Relaxed structures: P-3m1 Sb2Te(0001) on R-3 NaBiO3(0001)

7 cells of Sb2Te(0001) on 4 of NaBiO3(0001), with [1-540] along [1-210]; the film is strained by −2.3% and −2.3% in the plane and +3.7% along its normal. The learned potential PET-MAD placed the film on the substrate, for up to three pairs of terminations. DFT then relaxed up to 6 Å on each side of the interface, with the rest of the substrate held and the rest of the film rigid, and the same atoms of each slab alone.

The interface (32 Bi, 32 Na, 96 O, 42 Sb and 21 Te atoms), relaxed in r2SCAN+rVV10:
223
Lattice="11.158 0 0 -5.579 9.6631 0 0 0 50.4" pbc="T T F"
Na 2.788 4.829 6.575
Na 8.367 4.829 6.575
Na -0.001 9.661 6.575
Na 5.578 9.661 6.575
O 3.466 0.036 7.302
O 9.045 0.036 7.302
O 1.089 1.809 7.303
O 6.668 1.809 7.303
O 3.814 2.981 7.303
O 9.393 2.981 7.303
O 0.677 4.868 7.302
O 6.256 4.868 7.302
O -1.7 6.64 7.303
O 3.879 6.64 7.303
O 1.025 7.812 7.303
O 6.604 7.812 7.303
Bi 0.001 3.22 8.398
Bi 5.58 3.22 8.398
Bi -2.789 8.052 8.398
Bi 2.79 8.052 8.398
Bi 2.791 1.61 8.568
Bi 8.37 1.61 8.568
Bi 0.001 6.442 8.568
Bi 5.58 6.442 8.568
O -1.004 1.847 9.673
O 4.574 1.847 9.673
O 1.691 3.036 9.673
O 7.27 3.036 9.673
O -0.684 4.776 9.674
O 4.895 4.776 9.674
O -3.794 6.679 9.673
O 1.785 6.679 9.673
O -1.099 7.868 9.673
O 4.48 7.868 9.673
O -3.473 9.608 9.674
O 2.106 9.608 9.674
Na 2.788 4.83 10.691
Na 8.367 4.83 10.691
Na -0.001 9.662 10.691
Na 5.578 9.662 10.691
Na 0 3.221 11.563
Na 5.579 3.221 11.563
Na -2.79 8.053 11.563
Na 2.789 8.053 11.563
O 3.917 0.163 12.555
O 9.496 0.163 12.555
O 0.973 1.358 12.555
O 6.552 1.358 12.555
O 3.479 3.311 12.555
O 9.058 3.311 12.555
O 1.127 4.995 12.555
O 6.707 4.995 12.555
O -1.817 6.189 12.555
O 3.762 6.189 12.555
O 0.69 8.142 12.555
O 6.268 8.142 12.555
Bi 2.789 1.611 13.566
Bi 8.369 1.611 13.566
Bi 0 6.442 13.566
Bi 5.579 6.442 13.566
Bi 0 0 13.917
Bi 5.579 0 13.917
Bi -2.79 4.832 13.917
Bi 2.79 4.832 13.917
O 1.817 0.253 14.927
O 7.396 0.253 14.927
O 4.451 1.447 14.927
O 10.031 1.447 14.927
O 2.1 3.132 14.927
O 7.679 3.132 14.927
O -0.973 5.084 14.927
O 4.607 5.084 14.927
O 1.662 6.279 14.927
O 7.241 6.279 14.927
O -0.69 7.963 14.927
O 4.889 7.963 14.927
Na 0 3.221 15.919
Na 5.579 3.221 15.919
Na -2.79 8.053 15.919
Na 2.789 8.053 15.919
Na 2.789 1.611 16.773
Na 8.369 1.611 16.773
Na 0 6.442 16.773
Na 5.579 6.442 16.773
O 0.69 1.7 17.766
O 6.268 1.7 17.766
O -1.662 3.385 17.766
O 3.917 3.385 17.766
O 0.973 4.579 17.766
O 6.552 4.579 17.766
O -2.1 6.531 17.766
O 3.479 6.531 17.766
O -4.451 8.216 17.766
O 1.127 8.216 17.766
O -1.817 9.41 17.766
O 3.762 9.41 17.766
Bi 0 0 18.776
Bi 5.579 0 18.776
Bi -2.79 4.832 18.776
Bi 2.79 4.832 18.776
Bi 0 3.221 19.127
Bi 5.579 3.221 19.127
Bi -2.79 8.053 19.127
Bi 2.789 8.053 19.127
O -0.689 1.521 20.137
O 4.889 1.521 20.137
O 1.817 3.474 20.137
O 7.396 3.474 20.137
O -1.127 4.668 20.137
O 4.451 4.668 20.137
O -3.479 6.353 20.137
O 2.1 6.353 20.137
O -0.973 8.306 20.137
O 4.606 8.306 20.137
O -3.917 9.5 20.137
O 1.662 9.5 20.137
Na 2.792 1.619 21.1
Na 0.005 6.436 21.098
Na 5.567 6.441 21.095
Na 8.367 1.608 21.15
Na 5.551 0.009 21.891
Na -2.782 4.837 21.886
Na 5.575 9.642 21.887
Na 2.781 4.825 21.976
O 3.773 2.955 23.008
O 0.659 4.888 23.002
O 3.907 6.63 22.976
O 9.188 0.098 23.148
O 1.023 1.656 23.132
O 6.401 4.89 23.124
O 0.9 7.918 23.102
O 3.618 0.009 23.197
O 6.618 1.648 23.166
O 9.255 3.094 23.17
O -1.818 6.502 23.193
O 6.533 7.963 23.185
Bi -0.011 3.225 24.13
Bi 5.553 3.216 24.131
Bi 2.783 8.041 24.093
Bi 2.79 1.612 24.344
Bi -0.011 6.419 24.333
Bi 5.549 6.444 24.328
Bi -2.803 8.045 24.263
Bi 8.352 1.607 24.422
Na 5.559 0.005 25.002
Na 8.366 4.824 24.956
Na 5.561 9.655 24.967
O 1.786 6.643 25.338
O 1.696 3.038 25.381
O 4.839 4.791 25.36
O 4.419 7.794 25.439
O -1.026 1.898 25.476
O 4.514 1.921 25.469
O 7.208 3.003 25.475
O -0.606 4.773 25.465
O 7.276 6.694 25.497
O -1.093 7.787 25.5
O -3.438 9.65 25.503
O 2.139 9.572 25.453
Na 2.756 4.823 26.057
Sb 4.101 0.074 28.212
Sb 8.094 1.459 28.231
Sb 0.859 2.827 28.236
Sb -2.264 5.602 28.224
Sb 5.707 8.352 28.208
Sb 4.96 4.162 28.302
Sb 1.709 7.035 28.294
Sb 1.718 0.537 29.777
Sb 5.715 1.855 29.83
Sb -1.504 3.315 29.814
Sb 2.504 4.668 29.805
Sb 6.516 6.076 29.793
Sb -0.707 7.451 29.806
Sb 3.353 8.85 29.807
Sb 10.48 0.985 32.225
Sb 3.306 2.368 32.222
Sb 7.293 3.746 32.223
Sb 0.12 5.124 32.223
Sb 4.101 6.506 32.223
Sb -3.07 7.889 32.221
Sb 0.916 9.267 32.228
Sb 4.105 0.066 33.782
Sb 8.09 1.447 33.782
Sb 0.917 2.827 33.782
Sb 4.902 4.207 33.782
Sb -2.271 5.588 33.782
Sb 1.714 6.968 33.782
Sb 5.699 8.349 33.782
Te 1.717 0.526 36.479
Te 5.702 1.906 36.479
Te -1.471 3.286 36.479
Te 2.514 4.667 36.479
Te 6.499 6.047 36.479
Te -0.674 7.428 36.479
Te 3.311 8.808 36.479
Sb 10.484 0.985 38.218
Sb 3.311 2.365 38.218
Sb 7.296 3.746 38.218
Sb 0.123 5.126 38.218
Sb 4.108 6.507 38.218
Sb -3.065 7.887 38.218
Sb 0.92 9.268 38.218
Te 4.107 0.067 40.192
Te 8.092 1.447 40.192
Te 0.919 2.827 40.192
Te 4.904 4.208 40.192
Te -2.269 5.588 40.192
Te 1.716 6.969 40.192
Te 5.701 8.349 40.192
Sb 1.721 0.53 42.202
Sb 5.706 1.911 42.202
Sb -1.467 3.291 42.202
Sb 2.518 4.672 42.202
Sb 6.503 6.052 42.202
Sb -0.67 7.432 42.202
Sb 3.315 8.813 42.202
Te 10.482 0.985 43.925
Te 3.309 2.366 43.925
Te 7.294 3.746 43.925
Te 0.121 5.127 43.925
Te 4.106 6.507 43.925
Te -3.067 7.888 43.925
Te 0.918 9.268 43.925

The strained slab of P-3m1 Sb2Te(0001) alone (42 Sb and 21 Te atoms), relaxed in r2SCAN+rVV10:
63
Lattice="11.158 0 0 -5.579 9.6631 0 0 0 28.8" pbc="T T F"
Sb 4.098 0.074 6.567
Sb 8.083 1.454 6.568
Sb 0.91 2.835 6.568
Sb 4.895 4.216 6.568
Sb -2.278 5.596 6.566
Sb 1.707 6.976 6.567
Sb 5.692 8.357 6.567
Sb 1.708 0.534 8.122
Sb 5.692 1.915 8.122
Sb -1.481 3.296 8.122
Sb 2.504 4.676 8.122
Sb 6.49 6.057 8.122
Sb -0.684 7.436 8.122
Sb 3.301 8.817 8.122
Sb 10.469 0.987 10.519
Sb 3.296 2.367 10.519
Sb 7.281 3.748 10.519
Sb 0.108 5.128 10.519
Sb 4.093 6.508 10.519
Sb -3.079 7.889 10.519
Sb 0.905 9.269 10.519
Sb 4.094 0.066 12.072
Sb 8.079 1.446 12.072
Sb 0.906 2.827 12.072
Sb 4.891 4.207 12.072
Sb -2.282 5.588 12.072
Sb 1.703 6.968 12.072
Sb 5.688 8.349 12.072
Te 1.706 0.525 14.769
Te 5.691 1.906 14.769
Te -1.482 3.286 14.769
Te 2.503 4.667 14.769
Te 6.488 6.047 14.769
Te -0.685 7.428 14.769
Te 3.3 8.808 14.769
Sb 10.473 0.985 16.508
Sb 3.3 2.365 16.508
Sb 7.285 3.746 16.508
Sb 0.112 5.126 16.508
Sb 4.097 6.507 16.508
Sb -3.076 7.887 16.508
Sb 0.909 9.268 16.508
Te 4.096 0.067 18.482
Te 8.081 1.447 18.482
Te 0.908 2.827 18.482
Te 4.893 4.208 18.482
Te -2.28 5.588 18.482
Te 1.705 6.969 18.482
Te 5.69 8.349 18.482
Sb 1.71 0.53 20.492
Sb 5.695 1.911 20.492
Sb -1.478 3.291 20.492
Sb 2.507 4.671 20.492
Sb 6.492 6.052 20.492
Sb -0.681 7.432 20.492
Sb 3.304 8.813 20.492
Te 10.471 0.985 22.215
Te 3.298 2.366 22.215
Te 7.283 3.746 22.215
Te 0.11 5.127 22.215
Te 4.095 6.507 22.215
Te -3.078 7.888 22.215
Te 0.907 9.268 22.215

The interface (32 Bi, 32 Na, 96 O, 42 Sb and 21 Te atoms), relaxed in r2SCAN+rVV10:
223
Lattice="11.158 0 0 -5.579 9.6631 0 0 0 51.2" pbc="T T F"
Na 2.788 4.829 6.817
Na 8.367 4.829 6.817
Na -0.001 9.661 6.817
Na 5.578 9.661 6.817
O 3.466 0.036 7.545
O 9.045 0.036 7.545
O 1.089 1.809 7.545
O 6.668 1.809 7.545
O 3.814 2.981 7.545
O 9.393 2.981 7.545
O 0.677 4.868 7.545
O 6.256 4.868 7.545
O -1.7 6.64 7.545
O 3.879 6.64 7.545
O 1.025 7.812 7.545
O 6.604 7.812 7.545
Bi 0.001 3.22 8.64
Bi 5.58 3.22 8.64
Bi -2.789 8.052 8.64
Bi 2.79 8.052 8.64
Bi 2.791 1.61 8.81
Bi 8.37 1.61 8.81
Bi 0.001 6.442 8.81
Bi 5.58 6.442 8.81
O -1.004 1.847 9.915
O 4.574 1.847 9.915
O 1.691 3.036 9.916
O 7.27 3.036 9.916
O -0.684 4.776 9.916
O 4.895 4.776 9.916
O -3.794 6.679 9.915
O 1.785 6.679 9.915
O -1.099 7.868 9.916
O 4.48 7.868 9.916
O -3.473 9.608 9.916
O 2.106 9.608 9.916
Na 2.788 4.83 10.933
Na 8.367 4.83 10.933
Na -0.001 9.662 10.933
Na 5.578 9.662 10.933
Na 0 3.221 11.805
Na 5.579 3.221 11.805
Na -2.79 8.053 11.805
Na 2.789 8.053 11.805
O 3.917 0.163 12.797
O 9.496 0.163 12.797
O 0.973 1.358 12.797
O 6.552 1.358 12.797
O 3.479 3.311 12.797
O 9.058 3.311 12.797
O 1.127 4.995 12.797
O 6.707 4.995 12.797
O -1.817 6.189 12.797
O 3.762 6.189 12.797
O 0.69 8.142 12.797
O 6.268 8.142 12.797
Bi 2.789 1.611 13.808
Bi 8.369 1.611 13.808
Bi 0 6.442 13.808
Bi 5.579 6.442 13.808
Bi 0 0 14.159
Bi 5.579 0 14.159
Bi -2.79 4.832 14.159
Bi 2.79 4.832 14.159
O 1.817 0.253 15.169
O 7.396 0.253 15.169
O 4.451 1.447 15.169
O 10.031 1.447 15.169
O 2.1 3.132 15.169
O 7.679 3.132 15.169
O -0.973 5.084 15.169
O 4.607 5.084 15.169
O 1.662 6.279 15.169
O 7.241 6.279 15.169
O -0.69 7.963 15.169
O 4.889 7.963 15.169
Na 0 3.221 16.162
Na 5.579 3.221 16.162
Na -2.79 8.053 16.162
Na 2.789 8.053 16.162
Na 2.789 1.611 17.015
Na 8.369 1.611 17.015
Na 0 6.442 17.015
Na 5.579 6.442 17.015
O 0.69 1.7 18.008
O 6.268 1.7 18.008
O -1.662 3.385 18.008
O 3.917 3.385 18.008
O 0.973 4.579 18.008
O 6.552 4.579 18.008
O -2.1 6.531 18.008
O 3.479 6.531 18.008
O -4.451 8.216 18.008
O 1.127 8.216 18.008
O -1.817 9.41 18.008
O 3.762 9.41 18.008
Bi 0 0 19.018
Bi 5.579 0 19.018
Bi -2.79 4.832 19.018
Bi 2.79 4.832 19.018
Bi 0 3.221 19.369
Bi 5.579 3.221 19.369
Bi -2.79 8.053 19.369
Bi 2.789 8.053 19.369
O -0.689 1.521 20.38
O 4.889 1.521 20.38
O 1.817 3.474 20.38
O 7.396 3.474 20.38
O -1.127 4.668 20.38
O 4.451 4.668 20.38
O -3.479 6.353 20.38
O 2.1 6.353 20.38
O -0.973 8.306 20.38
O 4.606 8.306 20.38
O -3.917 9.5 20.38
O 1.662 9.5 20.38
Na 2.785 1.609 21.34
Na 8.369 1.611 21.343
Na 0.001 6.447 21.34
Na 5.583 6.44 21.34
Na -0.003 0.019 22.215
Na 5.595 0.002 22.214
Na 2.791 4.838 22.178
Na 8.362 4.827 22.215
O 3.49 0.088 23.225
O -1.671 6.612 23.223
O 6.561 7.819 23.224
O 9.076 0.054 23.285
O 1.084 1.798 23.274
O 6.664 1.787 23.286
O 9.372 3.007 23.284
O 3.755 3.079 23.349
O 0.784 4.885 23.347
O 6.278 4.88 23.272
O 3.837 6.553 23.349
O 1.015 7.836 23.273
Bi -2.785 8.061 24.281
Bi -0.003 3.223 24.388
Bi 5.589 3.227 24.388
Bi 2.791 8.066 24.39
Bi 2.782 1.608 24.542
Bi 8.371 1.617 24.549
Bi 5.598 6.447 24.542
Bi -0.001 6.463 24.542
O 4.539 1.862 25.646
O -0.668 4.816 25.642
O -3.781 6.712 25.587
O 4.5 7.844 25.646
O -1.119 7.873 25.586
O -3.455 9.598 25.586
O -1.045 1.882 25.666
O 1.655 2.946 25.693
O 7.272 2.994 25.666
Na 2.795 4.836 25.678
O 5.004 4.803 25.693
O 1.721 6.767 25.692
O 2.15 9.64 25.666
Na 0.011 0.019 26.237
Na 5.588 0.002 26.236
Na 8.354 4.841 26.242
Te 2.013 0.774 28.776
Te 5.963 2.177 28.766
Te -1.171 3.499 28.779
Te 2.776 4.903 28.842
Te 6.734 6.304 28.77
Te -0.416 7.624 28.783
Te 3.543 9.024 28.773
Sb -2.806 8.123 30.449
Sb -0.418 1.181 30.489
Sb 3.597 2.607 30.508
Sb 7.589 3.993 30.485
Sb 0.377 5.339 30.521
Sb 4.357 6.762 30.508
Sb 1.15 9.528 30.489
Te 4.371 0.293 32.522
Te 8.354 1.682 32.507
Te 1.18 3.054 32.524
Te 5.174 4.442 32.523
Te -2.014 5.824 32.523
Te 1.975 7.209 32.522
Te 5.969 8.586 32.523
Sb 1.981 0.758 34.498
Sb 5.966 2.138 34.498
Sb -1.207 3.519 34.498
Sb 2.778 4.899 34.498
Sb 6.763 6.28 34.498
Sb -0.41 7.66 34.498
Sb 3.575 9.041 34.498
Te -0.411 1.218 36.239
Te 3.574 2.599 36.239
Te 7.559 3.979 36.239
Te 0.386 5.36 36.239
Te 4.371 6.74 36.239
Te -2.802 8.121 36.239
Te 1.183 9.501 36.239
Sb 4.371 0.302 38.932
Sb 8.356 1.683 38.932
Sb 1.183 3.063 38.932
Sb 5.168 4.444 38.932
Sb -2.005 5.824 38.932
Sb 1.98 7.205 38.932
Sb 5.965 8.585 38.932
Sb 1.979 0.761 40.492
Sb 5.964 2.141 40.492
Sb -1.208 3.522 40.492
Sb 2.777 4.902 40.492
Sb 6.762 6.283 40.492
Sb -0.412 7.663 40.492
Sb 3.574 9.044 40.492
Sb -0.409 1.222 42.857
Sb 3.576 2.602 42.857
Sb 7.561 3.983 42.857
Sb 0.388 5.363 42.857
Sb 4.373 6.744 42.857
Sb -2.8 8.124 42.857
Sb 1.185 9.505 42.857
Sb 4.373 0.3 44.418
Sb 8.358 1.681 44.418
Sb 1.185 3.061 44.418
Sb 5.17 4.441 44.418
Sb -2.003 5.822 44.418
Sb 1.982 7.202 44.418
Sb 5.967 8.583 44.418

The strained slab of P-3m1 Sb2Te(0001) alone (42 Sb and 21 Te atoms), relaxed in r2SCAN+rVV10:
63
Lattice="11.158 0 0 -5.579 9.6631 0 0 0 28.8" pbc="T T F"
Te 1.977 0.761 6.586
Te 5.962 2.141 6.586
Te -1.211 3.522 6.586
Te 2.774 4.902 6.586
Te 6.759 6.283 6.586
Te -0.414 7.663 6.586
Te 3.571 9.044 6.586
Sb -0.412 1.222 8.307
Sb 3.573 2.602 8.307
Sb 7.558 3.982 8.307
Sb 0.385 5.363 8.307
Sb 4.37 6.743 8.307
Sb -2.803 8.124 8.307
Sb 1.182 9.504 8.307
Te 4.365 0.302 10.318
Te 8.35 1.683 10.318
Te 1.177 3.063 10.318
Te 5.162 4.444 10.318
Te -2.011 5.824 10.318
Te 1.974 7.204 10.318
Te 5.959 8.585 10.318
Sb 1.975 0.76 12.294
Sb 5.96 2.14 12.294
Sb -1.213 3.521 12.294
Sb 2.772 4.901 12.294
Sb 6.757 6.282 12.294
Sb -0.416 7.662 12.294
Sb 3.569 9.043 12.294
Te -0.417 1.22 14.035
Te 3.568 2.601 14.035
Te 7.553 3.981 14.035
Te 0.38 5.362 14.035
Te 4.365 6.742 14.035
Te -2.808 8.123 14.035
Te 1.177 9.503 14.035
Sb 4.365 0.304 16.728
Sb 8.35 1.685 16.728
Sb 1.177 3.065 16.728
Sb 5.162 4.446 16.728
Sb -2.011 5.826 16.728
Sb 1.974 7.207 16.728
Sb 5.959 8.587 16.728
Sb 1.974 0.763 18.288
Sb 5.959 2.144 18.288
Sb -1.214 3.524 18.288
Sb 2.771 4.904 18.288
Sb 6.756 6.285 18.288
Sb -0.417 7.665 18.288
Sb 3.568 9.046 18.288
Sb -0.414 1.224 20.653
Sb 3.571 2.604 20.653
Sb 7.556 3.985 20.653
Sb 0.383 5.365 20.653
Sb 4.368 6.746 20.653
Sb -2.805 8.126 20.653
Sb 1.18 9.507 20.653
Sb 4.368 0.302 22.214
Sb 8.353 1.683 22.214
Sb 1.18 3.063 22.214
Sb 5.165 4.444 22.214
Sb -2.008 5.824 22.214
Sb 1.977 7.204 22.214
Sb 5.962 8.585 22.214
